Relaxed crystal structures

Li47MoO24 (Pm), relaxed in r2SCAN:
{"group": "Pm", "cell": {"a": 7.844, "b": 9.473, "c": 7.768, "beta": 97.79}, "sites": [["Mo", "1a", 0.2135, 0, 0.3803], ["Li", "1a", 0.0865, 0, 0.8817], ["Li", "1a", 0.5708, 0, 0.4221], ["Li", "1a", 0.4277, 0, 0.0908], ["Li", "1a", 0.9392, 0, 0.5694], ["Li", "1a", 0.3746, 0, 0.7957], ["Li", "1a", 0.8537, 0, 0.2844], ["Li", "1a", 0.7838, 0, 0.8595], ["O", "1a", 0.5873, 0, 0.6753], ["O", "1a", 0.0941, 0, 0.121], ["O", "1a", 0.6811, 0, 0.0779], ["O", "1a", 0.1773, 0, 0.6444], ["Li", "2c", 0.0752, 0.3404, 0.9274], ["Li", "2c", 0.5927, 0.3288, 0.427], ["Li", "2c", 0.4287, 0.3356, 0.0782], ["Li", "2c", 0.9223, 0.347, 0.6041], ["Li", "2c", 0.3648, 0.3364, 0.7797], ["Li", "2c", 0.8433, 0.3401, 0.2698], ["Li", "2c", 0.7756, 0.3341, 0.8604], ["Li", "2c", 0.2882, 0.3309, 0.3624], ["O", "2c", 0.5789, 0.3335, 0.6735], ["O", "2c", 0.0732, 0.334, 0.1792], ["O", "2c", 0.6725, 0.3395, 0.0742], ["O", "2c", 0.1727, 0.3422, 0.5793], ["Li", "2c", 0.9329, 0.1594, 0.0679], ["Li", "2c", 0.4376, 0.1677, 0.5827], ["Li", "2c", 0.5807, 0.1705, 0.9181], ["Li", "2c", 0.0464, 0.227, 0.4043], ["Li", "2c", 0.6408, 0.1681, 0.215], ["Li", "2c", 0.147, 0.1788, 0.723], ["Li", "2c", 0.2279, 0.1718, 0.1231], ["Li", "2c", 0.7305, 0.165, 0.6368], ["O", "2c", 0.4292, 0.1705, 0.3218], ["O", "2c", 0.922, 0.1764, 0.8208], ["O", "2c", 0.3408, 0.1758, 0.9229], ["O", "2c", 0.8156, 0.1755, 0.4161], ["Li", "1b", 0.909, 0.5, 0.0721], ["Li", "1b", 0.412, 0.5, 0.5676], ["Li", "1b", 0.5731, 0.5, 0.92], ["Li", "1b", 0.0716, 0.5, 0.4179], ["Li", "1b", 0.6291, 0.5, 0.2211], ["Li", "1b", 0.147, 0.5, 0.7235], ["Li", "1b", 0.22, 0.5, 0.1442], ["Li", "1b", 0.7086, 0.5, 0.6363], ["O", "1b", 0.4197, 0.5, 0.3232], ["O", "1b", 0.9203, 0.5, 0.82], ["O", "1b", 0.3232, 0.5, 0.9241], ["O", "1b", 0.8186, 0.5, 0.4213]]}

Li47TcO23N (Pm), relaxed in r2SCAN:
{"group": "Pm", "cell": {"a": 7.84, "b": 9.434, "c": 7.73, "beta": 98.12}, "sites": [["Tc", "1a", 0.2381, 0, 0.4142], ["Li", "1a", 0.0887, 0, 0.9], ["Li", "1a", 0.585, 0, 0.4176], ["Li", "1a", 0.4308, 0, 0.1029], ["Li", "1a", 0.9104, 0, 0.5629], ["Li", "1a", 0.3667, 0, 0.7899], ["Li", "1a", 0.8712, 0, 0.2765], ["Li", "1a", 0.7866, 0, 0.8607], ["O", "1a", 0.5919, 0, 0.6733], ["O", "1a", 0.0831, 0, 0.1516], ["O", "1a", 0.6829, 0, 0.0747], ["N", "1a", 0.1554, 0, 0.6116], ["Li", "2c", 0.0778, 0.3355, 0.9305], ["Li", "2c", 0.5949, 0.3403, 0.4245], ["Li", "2c", 0.4245, 0.3264, 0.0782], ["Li", "2c", 0.9229, 0.354, 0.6029], ["Li", "2c", 0.3605, 0.3329, 0.7773], ["Li", "2c", 0.8458, 0.3394, 0.2743], ["Li", "2c", 0.7742, 0.3344, 0.8642], ["Li", "2c", 0.286, 0.3243, 0.3644], ["O", "2c", 0.5766, 0.332, 0.6725], ["O", "2c", 0.0729, 0.3346, 0.1817], ["O", "2c", 0.6697, 0.3363, 0.076], ["O", "2c", 0.1685, 0.3468, 0.5816], ["Li", "2c", 0.9244, 0.1644, 0.0722], ["Li", "2c", 0.4476, 0.1686, 0.5741], ["Li", "2c", 0.5761, 0.1646, 0.9166], ["Li", "2c", 0.0535, 0.2164, 0.4105], ["Li", "2c", 0.6454, 0.1655, 0.2151], ["Li", "2c", 0.1381, 0.1805, 0.7203], ["Li", "2c", 0.22, 0.1649, 0.1355], ["Li", "2c", 0.7326, 0.17, 0.6399], ["O", "2c", 0.4302, 0.158, 0.3082], ["O", "2c", 0.921, 0.176, 0.8269], ["O", "2c", 0.3284, 0.1704, 0.9198], ["O", "2c", 0.8181, 0.1713, 0.4163], ["Li", "1b", 0.9187, 0.5, 0.0747], ["Li", "1b", 0.3981, 0.5, 0.5687], ["Li", "1b", 0.5679, 0.5, 0.9215], ["Li", "1b", 0.074, 0.5, 0.4176], ["Li", "1b", 0.6261, 0.5, 0.214], ["Li", "1b", 0.1453, 0.5, 0.7301], ["Li", "1b", 0.2242, 0.5, 0.147], ["Li", "1b", 0.7033, 0.5, 0.6418], ["O", "1b", 0.4202, 0.5, 0.3276], ["O", "1b", 0.9177, 0.5, 0.821], ["O", "1b", 0.3237, 0.5, 0.9267], ["O", "1b", 0.811, 0.5, 0.4228]]}

Li47TcO23N (Pm), relaxed in PBE0:
{"group": "Pm", "cell": {"a": 7.761, "b": 9.481, "c": 7.823, "beta": 97.64}, "sites": [["Tc", "1a", 0.2269, 0, 0.3795], ["Li", "1a", 0.0895, 0, 0.8926], ["Li", "1a", 0.5783, 0, 0.4153], ["Li", "1a", 0.4272, 0, 0.087], ["Li", "1a", 0.9364, 0, 0.5811], ["Li", "1a", 0.3818, 0, 0.7939], ["Li", "1a", 0.8525, 0, 0.291], ["Li", "1a", 0.7671, 0, 0.8469], ["O", "1a", 0.5825, 0, 0.6572], ["O", "1a", 0.0967, 0, 0.1353], ["N", "1a", 0.685, 0, 0.0783], ["O", "1a", 0.1828, 0, 0.6294], ["Li", "2c", 0.0688, 0.3331, 0.9305], ["Li", "2c", 0.6001, 0.3437, 0.4308], ["Li", "2c", 0.4223, 0.3397, 0.0716], ["Li", "2c", 0.9215, 0.3391, 0.5994], ["Li", "2c", 0.3636, 0.3362, 0.779], ["Li", "2c", 0.8449, 0.3384, 0.2661], ["Li", "2c", 0.7721, 0.3301, 0.8609], ["Li", "2c", 0.2897, 0.3354, 0.3632], ["O", "2c", 0.5795, 0.3351, 0.6719], ["O", "2c", 0.0743, 0.335, 0.1826], ["O", "2c", 0.6682, 0.3414, 0.0757], ["O", "2c", 0.1727, 0.3415, 0.5783], ["Li", "2c", 0.9028, 0.1391, 0.06], ["Li", "2c", 0.4422, 0.1719, 0.583], ["Li", "2c", 0.5769, 0.1691, 0.9396], ["Li", "2c", 0.0512, 0.2279, 0.4003], ["Li", "2c", 0.6405, 0.1676, 0.2226], ["Li", "2c", 0.1457, 0.1777, 0.7217], ["Li", "2c", 0.2186, 0.1751, 0.1228], ["Li", "2c", 0.728, 0.1658, 0.6358], ["O", "2c", 0.4171, 0.1671, 0.3289], ["O", "2c", 0.9228, 0.1727, 0.8176], ["O", "2c", 0.33, 0.1765, 0.9216], ["O", "2c", 0.8236, 0.1763, 0.4224], ["Li", "1b", 0.9061, 0.5, 0.0705], ["Li", "1b", 0.4108, 0.5, 0.571], ["Li", "1b", 0.5745, 0.5, 0.9214], ["Li", "1b", 0.0679, 0.5, 0.4217], ["Li", "1b", 0.6268, 0.5, 0.2166], ["Li", "1b", 0.1416, 0.5, 0.7273], ["Li", "1b", 0.2152, 0.5, 0.1441], ["Li", "1b", 0.7153, 0.5, 0.6464], ["O", "1b", 0.4205, 0.5, 0.3253], ["O", "1b", 0.9181, 0.5, 0.8259], ["O", "1b", 0.3243, 0.5, 0.9235], ["O", "1b", 0.8125, 0.5, 0.4219]]}

Li47TcO23N (Pm), relaxed in PBE0:
{"group": "Pm", "cell": {"a": 7.665, "b": 9.566, "c": 7.831, "beta": 97}, "sites": [["Tc", "1a", 0.3839, 0, 0.3745], ["Li", "1a", 0.1118, 0, 0.944], ["Li", "1a", 0.7064, 0, 0.4313], ["Li", "1a", 0.4232, 0, 0.0419], ["Li", "1a", 0.9385, 0, 0.618], ["Li", "1a", 0.3824, 0, 0.7495], ["Li", "1a", 0.8866, 0, 0.2491], ["Li", "1a", 0.7806, 0, 0.853], ["O", "1a", 0.575, 0, 0.6117], ["O", "1a", 0.1313, 0, 0.1996], ["N", "1a", 0.6856, 0, 0.0698], ["O", "1a", 0.1731, 0, 0.5921], ["Li", "2c", 0.0729, 0.3282, 0.9231], ["Li", "2c", 0.5806, 0.358, 0.4252], ["Li", "2c", 0.4299, 0.3521, 0.1158], ["Li", "2c", 0.9356, 0.2991, 0.5913], ["Li", "2c", 0.3648, 0.3365, 0.8042], ["Li", "2c", 0.8698, 0.3298, 0.284], ["Li", "2c", 0.7722, 0.3378, 0.8494], ["Li", "2c", 0.2526, 0.3504, 0.353], ["O", "2c", 0.5758, 0.3416, 0.6751], ["O", "2c", 0.0711, 0.3334, 0.1626], ["O", "2c", 0.6762, 0.336, 0.0772], ["O", "2c", 0.1807, 0.3388, 0.5882], ["Li", "2c", 0.8766, 0.1819, 0.0532], ["Li", "2c", 0.3954, 0.2232, 0.5718], ["Li", "2c", 0.5716, 0.1762, 0.9459], ["Li", "2c", 0.0869, 0.1364, 0.4111], ["Li", "2c", 0.6373, 0.1634, 0.232], ["Li", "2c", 0.1481, 0.1635, 0.7273], ["Li", "2c", 0.224, 0.1762, 0.1388], ["Li", "2c", 0.7008, 0.1715, 0.6276], ["O", "2c", 0.4135, 0.2077, 0.3337], ["O", "2c", 0.916, 0.1711, 0.8089], ["O", "2c", 0.3221, 0.1643, 0.9185], ["O", "2c", 0.8391, 0.1631, 0.4199], ["Li", "1b", 0.9092, 0.5, 0.0712], ["Li", "1b", 0.4061, 0.5, 0.5846], ["Li", "1b", 0.5754, 0.5, 0.9173], ["Li", "1b", 0.0544, 0.5, 0.4642], ["Li", "1b", 0.6527, 0.5, 0.2139], ["Li", "1b", 0.1394, 0.5, 0.7385], ["Li", "1b", 0.2021, 0.5, 0.1255], ["Li", "1b", 0.733, 0.5, 0.6392], ["O", "1b", 0.4157, 0.5, 0.3135], ["O", "1b", 0.9196, 0.5, 0.8289], ["O", "1b", 0.3275, 0.5, 0.9293], ["O", "1b", 0.8119, 0.5, 0.4171]]}

Li47MoO23N (Pm), relaxed in r2SCAN:
{"group": "Pm", "cell": {"a": 7.712, "b": 9.33, "c": 7.976, "beta": 98.64}, "sites": [["Mo", "1a", 0.602, 0, 0.4021], ["Li", "1a", 0.0998, 0, 0.9182], ["Li", "1a", 0.2557, 0, 0.3492], ["Li", "1a", 0.4281, 0, 0.0658], ["Li", "1a", 0.9335, 0, 0.5995], ["Li", "1a", 0.3553, 0, 0.7797], ["Li", "1a", 0.8858, 0, 0.2713], ["Li", "1a", 0.7987, 0, 0.8655], ["O", "1a", 0.5846, 0, 0.7131], ["O", "1a", 0.0819, 0, 0.1516], ["O", "1a", 0.6928, 0, 0.067], ["N", "1a", 0.1792, 0, 0.5749], ["Li", "2c", 0.0853, 0.3392, 0.9275], ["Li", "2c", 0.5834, 0.3265, 0.4302], ["Li", "2c", 0.4255, 0.3351, 0.066], ["Li", "2c", 0.9222, 0.3426, 0.5972], ["Li", "2c", 0.3654, 0.3328, 0.775], ["Li", "2c", 0.8645, 0.3362, 0.2804], ["Li", "2c", 0.7789, 0.3353, 0.8599], ["Li", "2c", 0.2758, 0.3334, 0.3572], ["O", "2c", 0.5772, 0.3331, 0.6758], ["O", "2c", 0.0774, 0.3327, 0.1717], ["O", "2c", 0.6806, 0.3409, 0.0734], ["O", "2c", 0.1726, 0.3379, 0.5785], ["Li", "2c", 0.9264, 0.1669, 0.0639], ["Li", "2c", 0.3889, 0.1527, 0.5693], ["Li", "2c", 0.5751, 0.1533, 0.8956], ["Li", "2c", 0.069, 0.1716, 0.4452], ["Li", "2c", 0.6459, 0.1747, 0.188], ["Li", "2c", 0.142, 0.1697, 0.7264], ["Li", "2c", 0.2225, 0.1677, 0.1382], ["Li", "2c", 0.7162, 0.1682, 0.6535], ["O", "2c", 0.4202, 0.1682, 0.3245], ["O", "2c", 0.9248, 0.1725, 0.8204], ["O", "2c", 0.3305, 0.1682, 0.927], ["O", "2c", 0.8071, 0.1665, 0.4191], ["Li", "1b", 0.9062, 0.5, 0.0707], ["Li", "1b", 0.4118, 0.5, 0.5691], ["Li", "1b", 0.5775, 0.5, 0.9233], ["Li", "1b", 0.0746, 0.5, 0.4326], ["Li", "1b", 0.6351, 0.5, 0.2262], ["Li", "1b", 0.1435, 0.5, 0.7238], ["Li", "1b", 0.2193, 0.5, 0.1457], ["Li", "1b", 0.7108, 0.5, 0.6397], ["O", "1b", 0.4199, 0.5, 0.3281], ["O", "1b", 0.9221, 0.5, 0.8196], ["O", "1b", 0.3234, 0.5, 0.9228], ["O", "1b", 0.8231, 0.5, 0.4265]]}

Li48MoO22N (Pm), relaxed in r2SCAN:
{"group": "Pm", "cell": {"a": 7.833, "b": 9.542, "c": 7.88, "beta": 96.48}, "sites": [["Mo", "1a", 0.4053, 0, 0.7324], ["Li", "1a", 0.007, 0, 0.9046], ["Li", "1a", 0.5932, 0, 0.4457], ["Li", "1a", 0.4509, 0, 0.1895], ["Li", "1a", 0.9035, 0, 0.5846], ["Li", "1a", 0.25, 0, 0.9928], ["Li", "1a", 0.8599, 0, 0.2743], ["Li", "1a", 0.7502, 0, 0.8841], ["Li", "1a", 0.2752, 0, 0.3794], ["N", "1a", 0.084, 0, 0.1692], ["O", "1a", 0.6612, 0, 0.1107], ["O", "1a", 0.1443, 0, 0.5828], ["Li", "2c", 0.087, 0.3313, 0.9259], ["Li", "2c", 0.6114, 0.3578, 0.4277], ["Li", "2c", 0.4324, 0.349, 0.0989], ["Li", "2c", 0.9311, 0.3264, 0.5852], ["Li", "2c", 0.3652, 0.3304, 0.7866], ["Li", "2c", 0.8678, 0.3349, 0.2801], ["Li", "2c", 0.7758, 0.3315, 0.8687], ["Li", "2c", 0.2719, 0.3416, 0.348], ["O", "2c", 0.5798, 0.35, 0.6709], ["O", "2c", 0.0779, 0.3415, 0.1716], ["O", "2c", 0.6777, 0.3302, 0.0859], ["O", "2c", 0.1817, 0.3349, 0.5741], ["Li", "2c", 0.9318, 0.174, 0.0779], ["Li", "2c", 0.4109, 0.2238, 0.5471], ["Li", "2c", 0.562, 0.1647, 0.973], ["Li", "2c", 0.0641, 0.152, 0.4121], ["Li", "2c", 0.6486, 0.1745, 0.2445], ["Li", "2c", 0.1319, 0.1676, 0.7184], ["Li", "2c", 0.219, 0.1762, 0.1503], ["Li", "2c", 0.7119, 0.1792, 0.6512], ["O", "2c", 0.4223, 0.1731, 0.3181], ["O", "2c", 0.9114, 0.1711, 0.8261], ["O", "2c", 0.3133, 0.1762, 0.9232], ["O", "2c", 0.8228, 0.1732, 0.4311], ["Li", "1b", 0.9255, 0.5, 0.0697], ["Li", "1b", 0.4191, 0.5, 0.5703], ["Li", "1b", 0.5649, 0.5, 0.8809], ["Li", "1b", 0.0695, 0.5, 0.4214], ["Li", "1b", 0.6487, 0.5, 0.2034], ["Li", "1b", 0.1454, 0.5, 0.7212], ["Li", "1b", 0.2153, 0.5, 0.1284], ["Li", "1b", 0.7357, 0.5, 0.6483], ["O", "1b", 0.4245, 0.5, 0.3109], ["O", "1b", 0.9267, 0.5, 0.826], ["O", "1b", 0.3282, 0.5, 0.9199], ["O", "1b", 0.8198, 0.5, 0.4199]]}

Li48AgO22N (Pm), no spin, relaxed in r2SCAN:
{"group": "Pm", "cell": {"a": 7.93, "b": 9.524, "c": 7.762, "beta": 98.33}, "sites": [["Ag", "1a", 0.574, 0, 0.676], ["Li", "1a", 0.081, 0, 0.9318], ["Li", "1a", 0.5549, 0, 0.3569], ["Li", "1a", 0.4061, 0, 0.0703], ["Li", "1a", 0.9138, 0, 0.6016], ["Li", "1a", 0.315, 0, 0.7875], ["Li", "1a", 0.8486, 0, 0.2774], ["Li", "1a", 0.8112, 0, 0.9276], ["Li", "1a", 0.2776, 0, 0.3768], ["N", "1a", 0.0722, 0, 0.1847], ["O", "1a", 0.6463, 0, 0.1046], ["O", "1a", 0.154, 0, 0.5897], ["Li", "2c", 0.0803, 0.3348, 0.921], ["Li", "2c", 0.5762, 0.3395, 0.4227], ["Li", "2c", 0.4268, 0.3416, 0.0949], ["Li", "2c", 0.9443, 0.3453, 0.5626], ["Li", "2c", 0.3629, 0.3346, 0.791], ["Li", "2c", 0.8602, 0.3349, 0.273], ["Li", "2c", 0.7779, 0.3332, 0.869], ["Li", "2c", 0.2695, 0.3356, 0.3515], ["O", "2c", 0.5792, 0.3421, 0.6746], ["O", "2c", 0.0785, 0.3437, 0.1706], ["O", "2c", 0.6695, 0.3347, 0.0798], ["O", "2c", 0.1886, 0.335, 0.5779], ["Li", "2c", 0.9506, 0.177, 0.0856], ["Li", "2c", 0.3962, 0.21, 0.5654], ["Li", "2c", 0.567, 0.1697, 0.9431], ["Li", "2c", 0.0612, 0.1404, 0.4063], ["Li", "2c", 0.6447, 0.1768, 0.2296], ["Li", "2c", 0.1312, 0.1721, 0.7171], ["Li", "2c", 0.2268, 0.165, 0.1447], ["Li", "2c", 0.7454, 0.1992, 0.6361], ["O", "2c", 0.4221, 0.1768, 0.327], ["O", "2c", 0.9222, 0.1709, 0.8323], ["O", "2c", 0.3196, 0.1692, 0.9224], ["O", "2c", 0.8283, 0.1781, 0.4232], ["Li", "1b", 0.9319, 0.5, 0.0701], ["Li", "1b", 0.4183, 0.5, 0.5745], ["Li", "1b", 0.5717, 0.5, 0.9103], ["Li", "1b", 0.0766, 0.5, 0.3889], ["Li", "1b", 0.647, 0.5, 0.2172], ["Li", "1b", 0.1502, 0.5, 0.7171], ["Li", "1b", 0.2223, 0.5, 0.129], ["Li", "1b", 0.7288, 0.5, 0.64], ["O", "1b", 0.423, 0.5, 0.3176], ["O", "1b", 0.9278, 0.5, 0.8212], ["O", "1b", 0.3284, 0.5, 0.9222], ["O", "1b", 0.8364, 0.5, 0.416]]}

Li48TcO22N (Pm), relaxed in r2SCAN:
{"group": "Pm", "cell": {"a": 7.892, "b": 9.633, "c": 7.623, "beta": 96.09}, "sites": [["Tc", "1a", 0.6039, 0, 0.4307], ["Li", "1a", 0.1576, 0, 0.9353], ["Li", "1a", 0.4203, 0, 0.1493], ["Li", "1a", 0.5088, 0, -0.0967], ["Li", "1a", 0.9087, 0, 0.6023], ["Li", "1a", 0.3346, 0, 0.7128], ["Li", "1a", 0.8543, 0, 0.2638], ["Li", "1a", 0.8284, 0, 0.9049], ["Li", "1a", 0.2786, 0, 0.384], ["N", "1a", 0.0868, 0, 0.1759], ["O", "1a", 0.6576, 0, 0.1006], ["O", "1a", 0.1376, 0, 0.5775], ["Li", "2c", 0.0785, 0.3473, 0.9197], ["Li", "2c", 0.6061, 0.3176, 0.4342], ["Li", "2c", 0.4367, 0.3587, 0.126], ["Li", "2c", 0.9342, 0.3285, 0.5908], ["Li", "2c", 0.3451, 0.3383, 0.7829], ["Li", "2c", 0.8625, 0.332, 0.2782], ["Li", "2c", 0.79, 0.3419, 0.8714], ["Li", "2c", 0.2691, 0.3354, 0.3635], ["O", "2c", 0.579, 0.3419, 0.6872], ["O", "2c", 0.079, 0.3391, 0.1721], ["O", "2c", 0.6721, 0.344, 0.0814], ["O", "2c", 0.1765, 0.3347, 0.5821], ["Li", "2c", 0.9613, 0.1715, 0.0714], ["Li", "2c", 0.4184, 0.1972, 0.5698], ["Li", "2c", 0.5632, 0.2246, 0.9012], ["Li", "2c", 0.0564, 0.1416, 0.4004], ["Li", "2c", 0.6405, 0.1758, 0.2052], ["Li", "2c", 0.1315, 0.1677, 0.7159], ["Li", "2c", 0.2345, 0.1737, 0.1374], ["Li", "2c", 0.7283, 0.1741, 0.6549], ["O", "2c", 0.4253, 0.1835, 0.3209], ["O", "2c", 0.9235, 0.1842, 0.8231], ["O", "2c", 0.3359, 0.1545, 0.8983], ["O", "2c", 0.8083, 0.1764, 0.4228], ["Li", "1b", 0.915, 0.5, 0.081], ["Li", "1b", 0.4334, 0.5, 0.5685], ["Li", "1b", 0.5662, 0.5, 0.9063], ["Li", "1b", 0.0689, 0.5, 0.4105], ["Li", "1b", 0.6512, 0.5, 0.2317], ["Li", "1b", 0.1395, 0.5, 0.711], ["Li", "1b", 0.2117, 0.5, 0.1352], ["Li", "1b", 0.729, 0.5, 0.6406], ["O", "1b", 0.4176, 0.5, 0.3146], ["O", "1b", 0.9256, 0.5, 0.8258], ["O", "1b", 0.3168, 0.5, 0.9217], ["O", "1b", 0.8301, 0.5, 0.4214]]}

Li47TcO24 (Pm), relaxed in r2SCAN:
{"group": "Pm", "cell": {"a": 7.855, "b": 9.462, "c": 7.729, "beta": 98}, "sites": [["Tc", "1a", 0.1956, 0, 0.384], ["Li", "1a", 0.0851, 0, 0.8885], ["Li", "1a", 0.5547, 0, 0.4175], ["Li", "1a", 0.432, 0, 0.0991], ["Li", "1a", 0.9322, 0, 0.574], ["Li", "1a", 0.3719, 0, 0.7967], ["Li", "1a", 0.8534, 0, 0.2822], ["Li", "1a", 0.7811, 0, 0.8583], ["O", "1a", 0.5816, 0, 0.6717], ["O", "1a", 0.0819, 0, 0.1316], ["O", "1a", 0.6797, 0, 0.0764], ["O", "1a", 0.1746, 0, 0.6398], ["Li", "2c", 0.0787, 0.338, 0.9279], ["Li", "2c", 0.5896, 0.3347, 0.425], ["Li", "2c", 0.4304, 0.3313, 0.0822], ["Li", "2c", 0.9233, 0.3453, 0.6009], ["Li", "2c", 0.3642, 0.336, 0.7812], ["Li", "2c", 0.8458, 0.3407, 0.2712], ["Li", "2c", 0.7761, 0.3337, 0.8595], ["Li", "2c", 0.291, 0.3302, 0.3622], ["O", "2c", 0.5782, 0.3333, 0.6732], ["O", "2c", 0.0752, 0.3357, 0.1794], ["O", "2c", 0.6741, 0.3375, 0.0741], ["O", "2c", 0.1753, 0.3432, 0.5805], ["Li", "2c", 0.9267, 0.163, 0.0684], ["Li", "2c", 0.4327, 0.1695, 0.5779], ["Li", "2c", 0.5778, 0.1695, 0.9177], ["Li", "2c", 0.0551, 0.2291, 0.4018], ["Li", "2c", 0.6462, 0.1679, 0.2179], ["Li", "2c", 0.1445, 0.1787, 0.7218], ["Li", "2c", 0.2277, 0.1702, 0.1308], ["Li", "2c", 0.7268, 0.1655, 0.6324], ["O", "2c", 0.4361, 0.1715, 0.3183], ["O", "2c", 0.9209, 0.1742, 0.82], ["O", "2c", 0.3351, 0.1742, 0.9237], ["O", "2c", 0.8264, 0.1745, 0.4161], ["Li", "1b", 0.9165, 0.5, 0.072], ["Li", "1b", 0.4095, 0.5, 0.5706], ["Li", "1b", 0.573, 0.5, 0.9192], ["Li", "1b", 0.0742, 0.5, 0.4174], ["Li", "1b", 0.6314, 0.5, 0.2174], ["Li", "1b", 0.1467, 0.5, 0.7251], ["Li", "1b", 0.224, 0.5, 0.1434], ["Li", "1b", 0.7101, 0.5, 0.6372], ["O", "1b", 0.423, 0.5, 0.3248], ["O", "1b", 0.9214, 0.5, 0.8199], ["O", "1b", 0.3256, 0.5, 0.9252], ["O", "1b", 0.8187, 0.5, 0.421]]}

Li47MoO24 (Pm), relaxed in r2SCAN:
{"group": "Pm", "cell": {"a": 7.782, "b": 9.266, "c": 8.134, "beta": 101.12}, "sites": [["Mo", "1a", 0.6011, 0, 0.3877], ["Li", "1a", 0.0998, 0, 0.9304], ["Li", "1a", 0.267, 0, 0.3648], ["Li", "1a", 0.4372, 0, 0.0574], ["Li", "1a", 0.9213, 0, 0.5699], ["Li", "1a", 0.3405, 0, 0.7827], ["Li", "1a", 0.8874, 0, 0.2647], ["Li", "1a", 0.7962, 0, 0.8586], ["O", "1a", 0.5575, 0, 0.7274], ["O", "1a", 0.0908, 0, 0.166], ["O", "1a", 0.7152, 0, 0.0597], ["O", "1a", 0.1668, 0, 0.5787], ["Li", "2c", 0.0832, 0.3348, 0.9296], ["Li", "2c", 0.572, 0.3247, 0.4279], ["Li", "2c", 0.4264, 0.3341, 0.0544], ["Li", "2c", 0.9111, 0.327, 0.5697], ["Li", "2c", 0.3594, 0.3371, 0.7725], ["Li", "2c", 0.8669, 0.3382, 0.2711], ["Li", "2c", 0.7801, 0.3329, 0.8574], ["Li", "2c", 0.2731, 0.3373, 0.3631], ["O", "2c", 0.5762, 0.3317, 0.6756], ["O", "2c", 0.0793, 0.3319, 0.1703], ["O", "2c", 0.6772, 0.339, 0.0697], ["O", "2c", 0.1653, 0.3333, 0.5805], ["Li", "2c", 0.9339, 0.1612, 0.0639], ["Li", "2c", 0.4106, 0.1583, 0.5885], ["Li", "2c", 0.5739, 0.1523, 0.8978], ["Li", "2c", 0.0806, 0.1714, 0.4337], ["Li", "2c", 0.6693, 0.1683, 0.1793], ["Li", "2c", 0.1312, 0.171, 0.7252], ["Li", "2c", 0.2349, 0.1656, 0.1534], ["Li", "2c", 0.7071, 0.1562, 0.6563], ["O", "2c", 0.4067, 0.169, 0.3593], ["O", "2c", 0.9247, 0.1685, 0.819], ["O", "2c", 0.3246, 0.1667, 0.9265], ["O", "2c", 0.8214, 0.1643, 0.4024], ["Li", "1b", 0.9176, 0.5, 0.0688], ["Li", "1b", 0.4299, 0.5, 0.5747], ["Li", "1b", 0.5836, 0.5, 0.9273], ["Li", "1b", 0.0731, 0.5, 0.4469], ["Li", "1b", 0.6341, 0.5, 0.228], ["Li", "1b", 0.1285, 0.5, 0.7271], ["Li", "1b", 0.2239, 0.5, 0.1484], ["Li", "1b", 0.7227, 0.5, 0.6448], ["O", "1b", 0.4226, 0.5, 0.3344], ["O", "1b", 0.9221, 0.5, 0.8309], ["O", "1b", 0.3255, 0.5, 0.921], ["O", "1b", 0.8248, 0.5, 0.4254]]}

Li47TcO23N (Pm), relaxed in r2SCAN:
{"group": "Pm", "cell": {"a": 7.76, "b": 6.333, "c": 11.93, "beta": 101.19}, "sites": [["Tc", "1a", 0.4335, 0, 0.4166], ["Li", "1a", 0.1226, 0, 0.0587], ["Li", "1a", 0.453, 0, 0.7342], ["Li", "1a", 0.773, 0, 0.383], ["Li", "1a", 0.3978, 0, 0.9412], ["Li", "1a", 0.7294, 0, 0.621], ["Li", "1a", 0.0727, 0, 0.2763], ["Li", "1a", 0.4458, 0, 0.138], ["Li", "1a", 0.779, 0, 0.8182], ["Li", "1a", 0.0818, 0, 0.4719], ["Li", "1a", 0.8294, 0, 0.0905], ["Li", "1a", 0.1507, 0, 0.773], ["O", "1a", 0.6918, 0, 0.2157], ["O", "1a", 0.0285, 0, 0.8989], ["O", "1a", 0.3829, 0, 0.5777], ["O", "1a", 0.6481, 0, 0.9462], ["N", "1a", 0.9922, 0, 0.6173], ["O", "1a", 0.3094, 0, 0.2502], ["Li", "1b", 0.1101, 0.5, 0.05], ["Li", "1b", 0.4101, 0.5, 0.7154], ["Li", "1b", 0.8085, 0.5, 0.3756], ["Li", "1b", 0.3972, 0.5, 0.9411], ["Li", "1b", 0.7344, 0.5, 0.6295], ["Li", "1b", 0.0485, 0.5, 0.2541], ["Li", "1b", 0.4404, 0.5, 0.1412], ["Li", "1b", 0.7761, 0.5, 0.8205], ["Li", "1b", 0.089, 0.5, 0.5018], ["Li", "1b", 0.823, 0.5, 0.09], ["Li", "1b", 0.1467, 0.5, 0.764], ["Li", "1b", 0.5025, 0.5, 0.4224], ["O", "1b", 0.6917, 0.5, 0.2165], ["O", "1b", 0.0248, 0.5, 0.8914], ["O", "1b", 0.3429, 0.5, 0.5402], ["O", "1b", 0.6505, 0.5, 0.9497], ["O", "1b", 0.969, 0.5, 0.6201], ["O", "1b", 0.3093, 0.5, 0.2779], ["Li", "2c", 0.9065, 0.2472, 0.9543], ["Li", "2c", 0.5728, 0.2595, 0.277], ["Li", "2c", 0.2086, 0.2034, 0.6295], ["Li", "2c", 0.602, 0.2511, 0.0454], ["Li", "2c", 0.2405, 0.3236, 0.3952], ["Li", "2c", 0.9312, 0.2461, 0.7121], ["Li", "2c", 0.5704, 0.2588, 0.852], ["Li", "2c", 0.2387, 0.2576, 0.1826], ["Li", "2c", 0.89, 0.2455, 0.5214], ["Li", "2c", 0.1786, 0.252, 0.9117], ["Li", "2c", 0.8429, 0.244, 0.2366], ["Li", "2c", 0.5062, 0.2632, 0.5846], ["O", "2c", 0.315, 0.2532, 0.7896], ["O", "2c", 0.9832, 0.2554, 0.1194], ["O", "2c", 0.6383, 0.2483, 0.4454], ["O", "2c", 0.3574, 0.2538, 0.0512], ["O", "2c", 0.0037, 0.2597, 0.3831], ["O", "2c", 0.6864, 0.254, 0.7231]]}
